Relaxed structures from a DFT study of an adlayer of atomic O on Ru(10-15)

They can include metastable forms and reference structures, such as a clean host or a free molecule. Learned potentials proposed many of the starting structures, and made any amorphous part.

A slab (O8Ru80), relaxed in rev-vdW-DF2 with the first 40 atoms held:
88
Lattice="12.5651 0 0 -1.1695 10.7792 0 0 0 22.5" pbc="T T F"
Ru 6.883 0.747 6
Ru 6.591 3.442 6
Ru 6.299 6.136 6
Ru 6.006 8.831 6
Ru 0.308 0.034 6.134
Ru 0.016 2.728 6.134
Ru -0.276 5.423 6.134
Ru -0.569 8.118 6.134
Ru 4.544 1.856 6.804
Ru 4.252 4.551 6.804
Ru 3.96 7.246 6.804
Ru 3.667 9.941 6.804
Ru 10.535 1.143 6.937
Ru 10.242 3.838 6.937
Ru 9.95 6.533 6.937
Ru 9.657 9.227 6.937
Ru 2.498 0.271 7.607
Ru 2.205 2.966 7.607
Ru 1.913 5.661 7.607
Ru 1.621 8.355 7.607
Ru 8.196 2.252 7.741
Ru 7.903 4.947 7.741
Ru 7.611 7.642 7.741
Ru 7.318 10.337 7.741
Ru 0.159 1.381 8.411
Ru -0.134 4.075 8.411
Ru -0.426 6.77 8.411
Ru -0.718 9.465 8.411
Ru 6.149 0.667 8.544
Ru 5.857 3.362 8.544
Ru 5.564 6.057 8.544
Ru 5.272 8.752 8.544
Ru 10.385 2.49 9.214
Ru 10.092 5.185 9.214
Ru 9.8 7.88 9.214
Ru 9.508 10.574 9.214
Ru 3.81 1.777 9.348
Ru 3.518 4.471 9.348
Ru 3.225 7.166 9.348
Ru 2.933 9.861 9.348
Ru 8.371 0.903 10.026
Ru 8.044 3.599 9.988
Ru 7.786 6.293 10.026
Ru 7.459 8.989 9.988
Ru 1.748 0.188 10.103
Ru 1.472 2.878 10.146
Ru 1.163 5.577 10.103
Ru 0.887 8.268 10.146
Ru 5.971 2.006 10.81
Ru 5.678 4.713 10.812
Ru 5.387 7.396 10.81
Ru 5.093 10.102 10.812
Ru 11.961 1.303 10.939
Ru 11.707 3.991 10.931
Ru 11.376 6.693 10.939
Ru 11.123 9.381 10.931
Ru 3.657 3.123 11.563
Ru 3.072 8.512 11.563
Ru 3.987 0.444 11.676
Ru 3.402 5.833 11.676
Ru 9.672 2.357 11.757
Ru 9.368 5.16 11.767
Ru 9.088 7.747 11.757
Ru 8.784 10.55 11.767
Ru 1.523 1.61 12.403
Ru 1.3 4.164 12.364
Ru 0.938 7 12.403
Ru 0.715 9.553 12.364
Ru 7.52 0.816 12.481
Ru 7.242 3.511 12.505
Ru 6.935 6.205 12.481
Ru 6.657 8.901 12.505
O 9.058 3.701 13.133
O 8.473 9.09 13.133
Ru 12.167 0.03 13.206
Ru 11.946 2.595 13.207
Ru 11.582 5.42 13.206
Ru 11.361 7.985 13.207
O 2.752 0.306 13.3
Ru 5.374 1.896 13.323
Ru 5.066 4.688 13.32
O 2.167 5.696 13.3
Ru 4.789 7.285 13.323
Ru 4.482 10.078 13.32
O 11.494 3.983 14.429
O 10.909 9.372 14.429
O 5.014 3.272 14.573
O 4.429 8.662 14.573

A slab (O12Ru80), relaxed in rev-vdW-DF2 with the first 40 atoms held:
92
Lattice="12.5651 0 0 -1.1695 10.7792 0 0 0 22.5" pbc="T T F"
Ru 6.883 0.747 6
Ru 6.591 3.442 6
Ru 6.299 6.136 6
Ru 6.006 8.831 6
Ru 0.308 0.034 6.134
Ru 0.016 2.728 6.134
Ru -0.276 5.423 6.134
Ru -0.569 8.118 6.134
Ru 4.544 1.856 6.804
Ru 4.252 4.551 6.804
Ru 3.96 7.246 6.804
Ru 3.667 9.941 6.804
Ru 10.535 1.143 6.937
Ru 10.242 3.838 6.937
Ru 9.95 6.533 6.937
Ru 9.657 9.227 6.937
Ru 2.498 0.271 7.607
Ru 2.205 2.966 7.607
Ru 1.913 5.661 7.607
Ru 1.621 8.355 7.607
Ru 8.196 2.252 7.741
Ru 7.903 4.947 7.741
Ru 7.611 7.642 7.741
Ru 7.318 10.337 7.741
Ru 0.159 1.381 8.411
Ru -0.134 4.075 8.411
Ru -0.426 6.77 8.411
Ru -0.718 9.465 8.411
Ru 6.149 0.667 8.544
Ru 5.857 3.362 8.544
Ru 5.564 6.057 8.544
Ru 5.272 8.752 8.544
Ru 10.385 2.49 9.214
Ru 10.092 5.185 9.214
Ru 9.8 7.88 9.214
Ru 9.508 10.574 9.214
Ru 3.81 1.777 9.348
Ru 3.518 4.471 9.348
Ru 3.225 7.166 9.348
Ru 2.933 9.861 9.348
Ru 8.357 0.906 9.987
Ru 8.066 3.6 9.993
Ru 7.773 6.296 9.987
Ru 7.481 8.99 9.993
Ru 1.742 0.202 10.115
Ru 1.46 2.874 10.124
Ru 1.157 5.592 10.115
Ru 0.875 8.264 10.124
Ru 5.957 1.993 10.814
Ru 5.659 4.72 10.816
Ru 5.372 7.383 10.814
Ru 5.075 10.11 10.816
Ru 11.988 1.303 10.929
Ru 11.688 3.998 10.938
Ru 11.403 6.692 10.929
Ru 11.103 9.387 10.938
Ru 3.692 3.125 11.603
Ru 3.107 8.514 11.603
Ru 4.009 0.438 11.671
Ru 3.424 5.828 11.671
Ru 9.683 2.4 11.8
Ru 9.382 5.12 11.796
Ru 9.098 7.789 11.8
Ru 8.798 10.51 11.796
Ru 1.565 1.482 12.437
Ru 1.284 4.264 12.386
Ru 0.981 6.872 12.437
Ru 0.699 9.654 12.386
Ru 7.521 0.816 12.533
Ru 7.241 3.511 12.481
Ru 6.936 6.205 12.533
Ru 6.656 8.901 12.481
Ru 12.215 0.028 13.218
O 9.36 1.014 13.237
Ru 11.951 2.61 13.2
O 9.025 3.706 13.194
Ru 11.63 5.417 13.218
O 8.775 6.403 13.237
Ru 11.366 8 13.2
O 8.441 9.095 13.194
Ru 5.418 1.891 13.344
O 2.542 3.001 13.263
Ru 5.11 4.702 13.342
Ru 4.833 7.281 13.344
O 1.957 8.391 13.263
Ru 4.525 10.091 13.342
O 2.912 0.303 13.371
O 2.328 5.693 13.371
O 11.475 3.965 14.428
O 10.89 9.355 14.428
O 5.141 3.284 14.593
O 4.556 8.674 14.593

A slab (O12Ru80), relaxed in rev-vdW-DF2 with the first 40 atoms held:
92
Lattice="12.5651 0 0 -1.1695 10.7792 0 0 0 22.5" pbc="T T F"
Ru 6.883 0.747 6
Ru 6.591 3.442 6
Ru 6.299 6.136 6
Ru 6.006 8.831 6
Ru 0.308 0.034 6.134
Ru 0.016 2.728 6.134
Ru -0.276 5.423 6.134
Ru -0.569 8.118 6.134
Ru 4.544 1.856 6.804
Ru 4.252 4.551 6.804
Ru 3.96 7.246 6.804
Ru 3.667 9.941 6.804
Ru 10.535 1.143 6.937
Ru 10.242 3.838 6.937
Ru 9.95 6.533 6.937
Ru 9.657 9.227 6.937
Ru 2.498 0.271 7.607
Ru 2.205 2.966 7.607
Ru 1.913 5.661 7.607
Ru 1.621 8.355 7.607
Ru 8.196 2.252 7.741
Ru 7.903 4.947 7.741
Ru 7.611 7.642 7.741
Ru 7.318 10.337 7.741
Ru 0.159 1.381 8.411
Ru -0.134 4.075 8.411
Ru -0.426 6.77 8.411
Ru -0.718 9.465 8.411
Ru 6.149 0.667 8.544
Ru 5.857 3.362 8.544
Ru 5.564 6.057 8.544
Ru 5.272 8.752 8.544
Ru 10.385 2.49 9.214
Ru 10.092 5.185 9.214
Ru 9.8 7.88 9.214
Ru 9.508 10.574 9.214
Ru 3.81 1.777 9.348
Ru 3.518 4.471 9.348
Ru 3.225 7.166 9.348
Ru 2.933 9.861 9.348
Ru 8.338 0.904 10.008
Ru 8.045 3.599 10.008
Ru 7.754 6.294 10.007
Ru 7.461 8.989 10.008
Ru 1.78 0.194 10.122
Ru 1.488 2.889 10.122
Ru 1.195 5.583 10.122
Ru 0.903 8.278 10.123
Ru 5.983 2.013 10.806
Ru 5.69 4.708 10.807
Ru 5.397 7.403 10.806
Ru 5.105 10.098 10.805
Ru 11.971 1.299 10.941
Ru 11.679 3.993 10.941
Ru 11.386 6.688 10.941
Ru 11.093 9.383 10.941
Ru 3.927 0.426 11.598
Ru 3.635 3.122 11.598
Ru 3.343 5.817 11.598
Ru 3.051 8.511 11.598
Ru 9.688 2.414 11.841
Ru 9.395 5.108 11.841
Ru 9.102 7.803 11.841
Ru 8.811 10.498 11.841
Ru 1.7 1.548 12.335
Ru 1.407 4.242 12.335
Ru 1.115 6.937 12.335
Ru 0.823 9.632 12.335
Ru 7.484 0.812 12.519
Ru 7.192 3.507 12.519
Ru 6.9 6.202 12.518
Ru 6.607 8.897 12.518
O 9.305 1.01 13.243
Ru 11.965 2.662 13.164
O 9.012 3.704 13.243
Ru 11.673 5.356 13.164
O 8.719 6.399 13.243
Ru 11.381 8.051 13.164
O 8.427 9.094 13.243
Ru 11.089 10.747 13.165
Ru 5.282 1.937 13.354
Ru 4.99 4.63 13.354
Ru 4.697 7.327 13.354
Ru 4.405 10.023 13.354
O 0.688 1.439 14.055
O 0.394 4.133 14.055
O 0.104 6.827 14.055
O -0.187 9.523 14.055
O 5.252 0.57 14.694
O 4.958 3.264 14.694
O 4.666 5.96 14.693
O 4.375 8.656 14.693

A slab (O12Ru80), relaxed in rev-vdW-DF2 with the first 40 atoms held:
92
Lattice="12.5651 0 0 -1.1695 10.7792 0 0 0 22.5" pbc="T T F"
Ru 6.883 0.747 6
Ru 6.591 3.442 6
Ru 6.299 6.136 6
Ru 6.006 8.831 6
Ru 0.308 0.034 6.134
Ru 0.016 2.728 6.134
Ru -0.276 5.423 6.134
Ru -0.569 8.118 6.134
Ru 4.544 1.856 6.804
Ru 4.252 4.551 6.804
Ru 3.96 7.246 6.804
Ru 3.667 9.941 6.804
Ru 10.535 1.143 6.937
Ru 10.242 3.838 6.937
Ru 9.95 6.533 6.937
Ru 9.657 9.227 6.937
Ru 2.498 0.271 7.607
Ru 2.205 2.966 7.607
Ru 1.913 5.661 7.607
Ru 1.621 8.355 7.607
Ru 8.196 2.252 7.741
Ru 7.903 4.947 7.741
Ru 7.611 7.642 7.741
Ru 7.318 10.337 7.741
Ru 0.159 1.381 8.411
Ru -0.134 4.075 8.411
Ru -0.426 6.77 8.411
Ru -0.718 9.465 8.411
Ru 6.149 0.667 8.544
Ru 5.857 3.362 8.544
Ru 5.564 6.057 8.544
Ru 5.272 8.752 8.544
Ru 10.385 2.49 9.214
Ru 10.092 5.185 9.214
Ru 9.8 7.88 9.214
Ru 9.508 10.574 9.214
Ru 3.81 1.777 9.348
Ru 3.518 4.471 9.348
Ru 3.225 7.166 9.348
Ru 2.933 9.861 9.348
Ru 8.344 0.911 9.982
Ru 8.058 3.6 9.992
Ru 7.765 6.289 9.98
Ru 7.501 8.991 10.019
Ru 1.747 0.204 10.118
Ru 1.455 2.872 10.121
Ru 1.151 5.594 10.114
Ru 0.875 8.26 10.119
Ru 5.955 1.995 10.832
Ru 5.664 4.734 10.818
Ru 5.389 7.381 10.815
Ru 5.081 10.101 10.83
Ru 11.986 1.308 10.92
Ru 11.69 3.997 10.939
Ru 11.407 6.686 10.922
Ru 11.072 9.379 10.943
Ru 3.704 3.123 11.626
Ru 3.118 8.521 11.63
Ru 4.006 0.433 11.656
Ru 3.413 5.83 11.671
Ru 9.08 7.83 11.732
Ru 8.784 10.46 11.733
Ru 9.677 2.41 11.809
Ru 9.384 5.11 11.81
Ru 1.537 1.508 12.432
Ru 1.28 4.246 12.388
Ru 0.961 6.907 12.443
Ru 6.686 8.907 12.442
Ru 0.665 9.624 12.383
Ru 7.565 0.792 12.493
Ru 7.235 3.519 12.484
Ru 6.955 6.234 12.529
O 9.405 0.922 13.211
Ru 11.928 2.602 13.205
O 9.004 3.7 13.235
Ru 11.622 5.41 13.211
O 8.804 6.507 13.213
Ru 11.288 8.008 13.204
Ru 10.977 10.773 13.207
O 2.832 0.296 13.318
O 2.545 3.004 13.284
Ru 5.125 4.709 13.338
Ru 4.844 7.288 13.339
O 1.951 8.397 13.288
Ru 5.452 1.921 13.411
O 2.283 5.696 13.355
Ru 4.561 10.079 13.406
O 11.47 3.969 14.429
O 10.794 9.348 14.447
O 5.163 3.436 14.654
O 4.641 8.546 14.653
O 5.555 0.607 14.782

A slab (O12Ru80), relaxed in rev-vdW-DF2 with the first 40 atoms held:
92
Lattice="12.5651 0 0 -1.1695 10.7792 0 0 0 22.5" pbc="T T F"
Ru 6.883 0.747 6
Ru 6.591 3.442 6
Ru 6.299 6.136 6
Ru 6.006 8.831 6
Ru 0.308 0.034 6.134
Ru 0.016 2.728 6.134
Ru -0.276 5.423 6.134
Ru -0.569 8.118 6.134
Ru 4.544 1.856 6.804
Ru 4.252 4.551 6.804
Ru 3.96 7.246 6.804
Ru 3.667 9.941 6.804
Ru 10.535 1.143 6.937
Ru 10.242 3.838 6.937
Ru 9.95 6.533 6.937
Ru 9.657 9.227 6.937
Ru 2.498 0.271 7.607
Ru 2.205 2.966 7.607
Ru 1.913 5.661 7.607
Ru 1.621 8.355 7.607
Ru 8.196 2.252 7.741
Ru 7.903 4.947 7.741
Ru 7.611 7.642 7.741
Ru 7.318 10.337 7.741
Ru 0.159 1.381 8.411
Ru -0.134 4.075 8.411
Ru -0.426 6.77 8.411
Ru -0.718 9.465 8.411
Ru 6.149 0.667 8.544
Ru 5.857 3.362 8.544
Ru 5.564 6.057 8.544
Ru 5.272 8.752 8.544
Ru 10.385 2.49 9.214
Ru 10.092 5.185 9.214
Ru 9.8 7.88 9.214
Ru 9.508 10.574 9.214
Ru 3.81 1.777 9.348
Ru 3.518 4.471 9.348
Ru 3.225 7.166 9.348
Ru 2.933 9.861 9.348
Ru 8.363 0.908 9.987
Ru 8.056 3.596 9.992
Ru 7.768 6.298 9.991
Ru 7.476 8.99 9.993
Ru 1.762 0.203 10.138
Ru 1.461 2.874 10.108
Ru 1.162 5.592 10.113
Ru 0.874 8.27 10.12
Ru 5.97 1.994 10.805
Ru 5.651 4.706 10.831
Ru 5.362 7.395 10.827
Ru 5.086 10.111 10.808
Ru 11.989 1.296 10.931
Ru 11.69 3.995 10.936
Ru 11.398 6.693 10.934
Ru 11.101 9.394 10.937
Ru 3.977 0.43 11.641
Ru 3.699 3.106 11.614
Ru 3.11 8.529 11.616
Ru 3.422 5.824 11.655
Ru 9.68 2.403 11.808
Ru 9.378 5.111 11.794
Ru 9.097 7.793 11.805
Ru 8.794 10.507 11.8
Ru 1.565 1.444 12.397
Ru 1.277 4.253 12.374
Ru 0.976 6.854 12.428
Ru 0.701 9.687 12.36
Ru 7.521 0.815 12.525
Ru 7.224 3.507 12.487
Ru 6.958 6.207 12.49
Ru 6.644 8.902 12.483
Ru 12.266 0.034 13.207
O 9.371 1.014 13.241
Ru 11.953 2.628 13.198
O 9.016 3.704 13.202
Ru 11.622 5.409 13.22
O 8.777 6.401 13.234
Ru 11.364 7.976 13.202
O 8.44 9.097 13.2
Ru 5.376 1.87 13.315
O 2.522 2.928 13.259
O 2.31 5.678 13.346
O 1.911 8.441 13.257
Ru 4.485 10.1 13.316
Ru 5.129 4.674 13.408
Ru 4.848 7.313 13.41
O 11.483 3.964 14.445
O 10.929 9.356 14.413
O 5.136 3.116 14.636
O 4.512 8.834 14.638
O 5.01 5.996 14.776

A slab (O16Ru80), relaxed in rev-vdW-DF2 with the first 40 atoms held:
96
Lattice="12.5651 0 0 -1.1695 10.7792 0 0 0 22.5" pbc="T T F"
Ru 6.883 0.747 6
Ru 6.591 3.442 6
Ru 6.299 6.136 6
Ru 6.006 8.831 6
Ru 0.308 0.034 6.134
Ru 0.016 2.728 6.134
Ru -0.276 5.423 6.134
Ru -0.569 8.118 6.134
Ru 4.544 1.856 6.804
Ru 4.252 4.551 6.804
Ru 3.96 7.246 6.804
Ru 3.667 9.941 6.804
Ru 10.535 1.143 6.937
Ru 10.242 3.838 6.937
Ru 9.95 6.533 6.937
Ru 9.657 9.227 6.937
Ru 2.498 0.271 7.607
Ru 2.205 2.966 7.607
Ru 1.913 5.661 7.607
Ru 1.621 8.355 7.607
Ru 8.196 2.252 7.741
Ru 7.903 4.947 7.741
Ru 7.611 7.642 7.741
Ru 7.318 10.337 7.741
Ru 0.159 1.381 8.411
Ru -0.134 4.075 8.411
Ru -0.426 6.77 8.411
Ru -0.718 9.465 8.411
Ru 6.149 0.667 8.544
Ru 5.857 3.362 8.544
Ru 5.564 6.057 8.544
Ru 5.272 8.752 8.544
Ru 10.385 2.49 9.214
Ru 10.092 5.185 9.214
Ru 9.8 7.88 9.214
Ru 9.508 10.574 9.214
Ru 3.81 1.777 9.348
Ru 3.518 4.471 9.348
Ru 3.225 7.166 9.348
Ru 2.933 9.861 9.348
Ru 8.364 0.907 9.996
Ru 8.071 3.602 9.996
Ru 7.779 6.297 9.996
Ru 7.486 8.991 9.996
Ru 1.743 0.189 10.112
Ru 1.451 2.884 10.112
Ru 1.158 5.578 10.112
Ru 0.866 8.274 10.112
Ru 5.948 2.009 10.82
Ru 5.655 4.704 10.82
Ru 5.363 7.399 10.82
Ru 5.07 10.094 10.82
Ru 11.986 1.3 10.925
Ru 11.694 3.995 10.924
Ru 11.402 6.69 10.925
Ru 11.109 9.385 10.924
Ru 3.998 0.434 11.636
Ru 3.706 3.129 11.636
Ru 3.413 5.824 11.636
Ru 3.121 8.519 11.636
Ru 9.696 2.414 11.825
Ru 9.403 5.108 11.825
Ru 9.111 7.803 11.825
Ru 8.818 10.498 11.825
Ru 1.557 1.532 12.391
Ru 1.264 4.226 12.392
Ru 0.972 6.921 12.391
Ru 0.68 9.616 12.392
Ru 7.519 0.816 12.484
Ru 7.227 3.511 12.484
Ru 6.935 6.206 12.484
Ru 6.642 8.901 12.484
O 9.302 1.008 13.221
O 9.009 3.702 13.221
O 8.717 6.397 13.221
O 8.424 9.092 13.221
O 2.84 0.308 13.302
Ru 11.932 2.659 13.272
O 2.548 3.002 13.303
Ru 11.64 5.35 13.272
O 2.255 5.697 13.302
Ru 11.347 8.049 13.272
O 1.963 8.392 13.303
Ru 11.055 10.739 13.272
Ru 5.427 1.952 13.396
Ru 5.134 4.647 13.395
Ru 4.842 7.341 13.396
Ru 4.549 10.036 13.395
O 11.744 1.274 14.58
O 11.447 3.968 14.584
O 11.159 6.663 14.58
O 10.863 9.358 14.584
O 5.525 0.599 14.74
O 5.232 3.295 14.739
O 4.94 5.989 14.74
O 4.648 8.684 14.739

A slab (O16Ru80), relaxed in rev-vdW-DF2 with the first 40 atoms held:
96
Lattice="12.5651 0 0 -1.1695 10.7792 0 0 0 22.5" pbc="T T F"
Ru 6.883 0.747 6
Ru 6.591 3.442 6
Ru 6.299 6.136 6
Ru 6.006 8.831 6
Ru 0.308 0.034 6.134
Ru 0.016 2.728 6.134
Ru -0.276 5.423 6.134
Ru -0.569 8.118 6.134
Ru 4.544 1.856 6.804
Ru 4.252 4.551 6.804
Ru 3.96 7.246 6.804
Ru 3.667 9.941 6.804
Ru 10.535 1.143 6.937
Ru 10.242 3.838 6.937
Ru 9.95 6.533 6.937
Ru 9.657 9.227 6.937
Ru 2.498 0.271 7.607
Ru 2.205 2.966 7.607
Ru 1.913 5.661 7.607
Ru 1.621 8.355 7.607
Ru 8.196 2.252 7.741
Ru 7.903 4.947 7.741
Ru 7.611 7.642 7.741
Ru 7.318 10.337 7.741
Ru 0.159 1.381 8.411
Ru -0.134 4.075 8.411
Ru -0.426 6.77 8.411
Ru -0.718 9.465 8.411
Ru 6.149 0.667 8.544
Ru 5.857 3.362 8.544
Ru 5.564 6.057 8.544
Ru 5.272 8.752 8.544
Ru 10.385 2.49 9.214
Ru 10.092 5.185 9.214
Ru 9.8 7.88 9.214
Ru 9.508 10.574 9.214
Ru 3.81 1.777 9.348
Ru 3.518 4.471 9.348
Ru 3.225 7.166 9.348
Ru 2.933 9.861 9.348
Ru 8.353 0.911 9.978
Ru 8.06 3.6 9.973
Ru 7.778 6.289 9.988
Ru 7.491 8.993 9.989
Ru 1.737 0.193 10.104
Ru 1.152 5.572 10.104
Ru 0.864 8.274 10.1
Ru 1.466 2.887 10.159
Ru 5.99 2.017 10.812
Ru 5.696 4.699 10.811
Ru 5.384 7.395 10.795
Ru 5.094 10.105 10.795
Ru 11.956 1.308 10.902
Ru 11.67 3.983 10.899
Ru 11.405 6.681 10.94
Ru 11.118 9.393 10.937
Ru 3.967 0.448 11.626
Ru 3.562 3.113 11.574
Ru 3.386 5.803 11.624
Ru 3.094 8.516 11.621
Ru 9.685 2.426 11.799
Ru 9.385 5.105 11.809
Ru 9.096 7.808 11.803
Ru 8.822 10.476 11.798
Ru 1.535 1.545 12.442
Ru 1.244 4.211 12.442
Ru 0.998 6.981 12.397
Ru 0.719 9.562 12.398
Ru 7.553 0.807 12.577
Ru 7.229 3.51 12.633
Ru 6.945 6.219 12.575
Ru 6.641 8.901 12.588
O 9.414 1.018 13.194
Ru 11.902 2.66 13.191
O 9.102 3.711 13.227
Ru 11.616 5.45 13.243
O 8.778 6.406 13.199
O 8.466 9.093 13.21
Ru 11.056 10.637 13.239
O 2.861 0.333 13.282
O 2.283 5.678 13.281
Ru 4.826 7.303 13.317
Ru 11.342 8.047 13.3
Ru 4.532 10.075 13.316
Ru 5.407 1.855 13.433
Ru 5.087 4.737 13.436
O 2.058 8.402 13.355
O 3.894 3.146 13.553
O 0.505 1.401 14.191
O 0.214 4.131 14.196
O 6.627 0.715 14.396
O 6.304 3.41 14.426
O 6.027 6.113 14.402
O 5.554 8.784 14.402
O 10.988 9.42 14.649
O 11.31 6.634 14.651

A slab (O16Ru80), relaxed in rev-vdW-DF2 with the first 40 atoms held:
96
Lattice="12.5651 0 0 -1.1695 10.7792 0 0 0 22.5" pbc="T T F"
Ru 6.883 0.747 6
Ru 6.591 3.442 6
Ru 6.299 6.136 6
Ru 6.006 8.831 6
Ru 0.308 0.034 6.134
Ru 0.016 2.728 6.134
Ru -0.276 5.423 6.134
Ru -0.569 8.118 6.134
Ru 4.544 1.856 6.804
Ru 4.252 4.551 6.804
Ru 3.96 7.246 6.804
Ru 3.667 9.941 6.804
Ru 10.535 1.143 6.937
Ru 10.242 3.838 6.937
Ru 9.95 6.533 6.937
Ru 9.657 9.227 6.937
Ru 2.498 0.271 7.607
Ru 2.205 2.966 7.607
Ru 1.913 5.661 7.607
Ru 1.621 8.355 7.607
Ru 8.196 2.252 7.741
Ru 7.903 4.947 7.741
Ru 7.611 7.642 7.741
Ru 7.318 10.337 7.741
Ru 0.159 1.381 8.411
Ru -0.134 4.075 8.411
Ru -0.426 6.77 8.411
Ru -0.718 9.465 8.411
Ru 6.149 0.667 8.544
Ru 5.857 3.362 8.544
Ru 5.564 6.057 8.544
Ru 5.272 8.752 8.544
Ru 10.385 2.49 9.214
Ru 10.092 5.185 9.214
Ru 9.8 7.88 9.214
Ru 9.508 10.574 9.214
Ru 3.81 1.777 9.348
Ru 3.518 4.471 9.348
Ru 3.225 7.166 9.348
Ru 2.933 9.861 9.348
Ru 8.351 0.906 10.02
Ru 8.059 3.6 10.02
Ru 7.766 6.295 10.02
Ru 7.474 8.99 10.02
Ru 1.749 0.19 10.126
Ru 1.457 2.885 10.126
Ru 1.165 5.58 10.126
Ru 0.872 8.274 10.126
Ru 5.959 2.01 10.797
Ru 5.667 4.705 10.797
Ru 5.374 7.4 10.797
Ru 5.082 10.095 10.797
Ru 11.959 1.298 10.915
Ru 11.666 3.992 10.915
Ru 11.374 6.687 10.915
Ru 11.082 9.382 10.915
Ru 4.023 0.438 11.672
Ru 3.73 3.131 11.672
Ru 3.438 5.827 11.672
Ru 3.146 8.521 11.672
Ru 9.697 2.414 11.792
Ru 9.404 5.109 11.792
Ru 9.112 7.804 11.792
Ru 8.82 10.499 11.792
Ru 1.514 1.527 12.402
Ru 1.222 4.223 12.401
Ru 0.929 6.917 12.402
Ru 0.637 9.612 12.401
Ru 7.686 0.833 12.576
Ru 7.394 3.53 12.576
Ru 7.102 6.223 12.576
Ru 6.809 8.919 12.576
O 2.795 0.304 13.303
Ru 11.833 2.648 13.272
O 2.502 2.999 13.303
Ru 11.541 5.342 13.272
O 2.21 5.693 13.303
Ru 11.249 8.037 13.272
O 1.917 8.389 13.303
Ru 10.957 10.731 13.272
Ru 5.436 1.954 13.394
Ru 5.143 4.648 13.394
Ru 4.851 7.343 13.394
Ru 4.558 10.038 13.394
O 8.647 2.302 13.534
O 8.356 4.997 13.535
O 8.062 7.691 13.534
O 7.771 10.386 13.535
O 11.616 1.26 14.569
O 11.324 3.955 14.57
O 11.032 6.649 14.57
O 10.739 9.344 14.57
O 5.32 0.579 14.714
O 5.028 3.273 14.714
O 4.735 5.968 14.713
O 4.443 8.663 14.714

A slab (O16Ru80), relaxed in rev-vdW-DF2 with the first 40 atoms held:
96
Lattice="12.5651 0 0 -1.1695 10.7792 0 0 0 22.5" pbc="T T F"
Ru 6.883 0.747 6
Ru 6.591 3.442 6
Ru 6.299 6.136 6
Ru 6.006 8.831 6
Ru 0.308 0.034 6.134
Ru 0.016 2.728 6.134
Ru -0.276 5.423 6.134
Ru -0.569 8.118 6.134
Ru 4.544 1.856 6.804
Ru 4.252 4.551 6.804
Ru 3.96 7.246 6.804
Ru 3.667 9.941 6.804
Ru 10.535 1.143 6.937
Ru 10.242 3.838 6.937
Ru 9.95 6.533 6.937
Ru 9.657 9.227 6.937
Ru 2.498 0.271 7.607
Ru 2.205 2.966 7.607
Ru 1.913 5.661 7.607
Ru 1.621 8.355 7.607
Ru 8.196 2.252 7.741
Ru 7.903 4.947 7.741
Ru 7.611 7.642 7.741
Ru 7.318 10.337 7.741
Ru 0.159 1.381 8.411
Ru -0.134 4.075 8.411
Ru -0.426 6.77 8.411
Ru -0.718 9.465 8.411
Ru 6.149 0.667 8.544
Ru 5.857 3.362 8.544
Ru 5.564 6.057 8.544
Ru 5.272 8.752 8.544
Ru 10.385 2.49 9.214
Ru 10.092 5.185 9.214
Ru 9.8 7.88 9.214
Ru 9.508 10.574 9.214
Ru 3.81 1.777 9.348
Ru 3.518 4.471 9.348
Ru 3.225 7.166 9.348
Ru 2.933 9.861 9.348
Ru 8.352 0.915 9.975
Ru 8.071 3.6 9.998
Ru 7.775 6.286 9.985
Ru 7.491 8.993 9.99
Ru 1.745 0.203 10.115
Ru 1.458 2.872 10.129
Ru 1.151 5.583 10.093
Ru 0.863 8.262 10.105
Ru 5.992 2.011 10.82
Ru 5.691 4.7 10.821
Ru 5.369 7.386 10.803
Ru 5.076 10.11 10.805
Ru 11.976 1.303 10.903
Ru 11.682 3.987 10.92
Ru 11.396 6.692 10.92
Ru 11.122 9.397 10.944
Ru 3.563 3.104 11.545
Ru 3.986 0.44 11.646
Ru 3.09 8.507 11.628
Ru 3.4 5.814 11.67
Ru 9.68 2.435 11.806
Ru 9.369 5.099 11.815
Ru 9.112 7.809 11.806
Ru 8.839 10.48 11.801
Ru 1.273 4.245 12.322
Ru 1.505 1.6 12.447
Ru 0.971 6.929 12.411
Ru 6.698 8.907 12.448
Ru 0.707 9.566 12.387
Ru 7.546 0.788 12.578
Ru 7.191 3.505 12.645
Ru 6.927 6.234 12.568
O 9.427 1.016 13.191
Ru 11.93 2.791 13.213
O 9.042 3.71 13.222
O 8.773 6.414 13.194
O 8.449 9.091 13.228
Ru 11.066 10.63 13.248
O 2.838 0.35 13.277
Ru 11.628 5.358 13.282
O 2.247 5.625 13.336
Ru 4.81 7.315 13.331
Ru 11.345 8.025 13.292
O 2.004 8.379 13.324
Ru 4.52 10.058 13.325
Ru 5.433 1.809 13.473
O 3.976 3.151 13.498
Ru 5.106 4.784 13.479
O 0.485 1.411 14.187
O 6.69 0.677 14.421
O 6.31 3.409 14.449
O 6.084 6.162 14.426
O 11.238 6.669 14.622
O 4.584 8.682 14.627
O 10.924 9.408 14.635
O 11.657 3.937 14.655
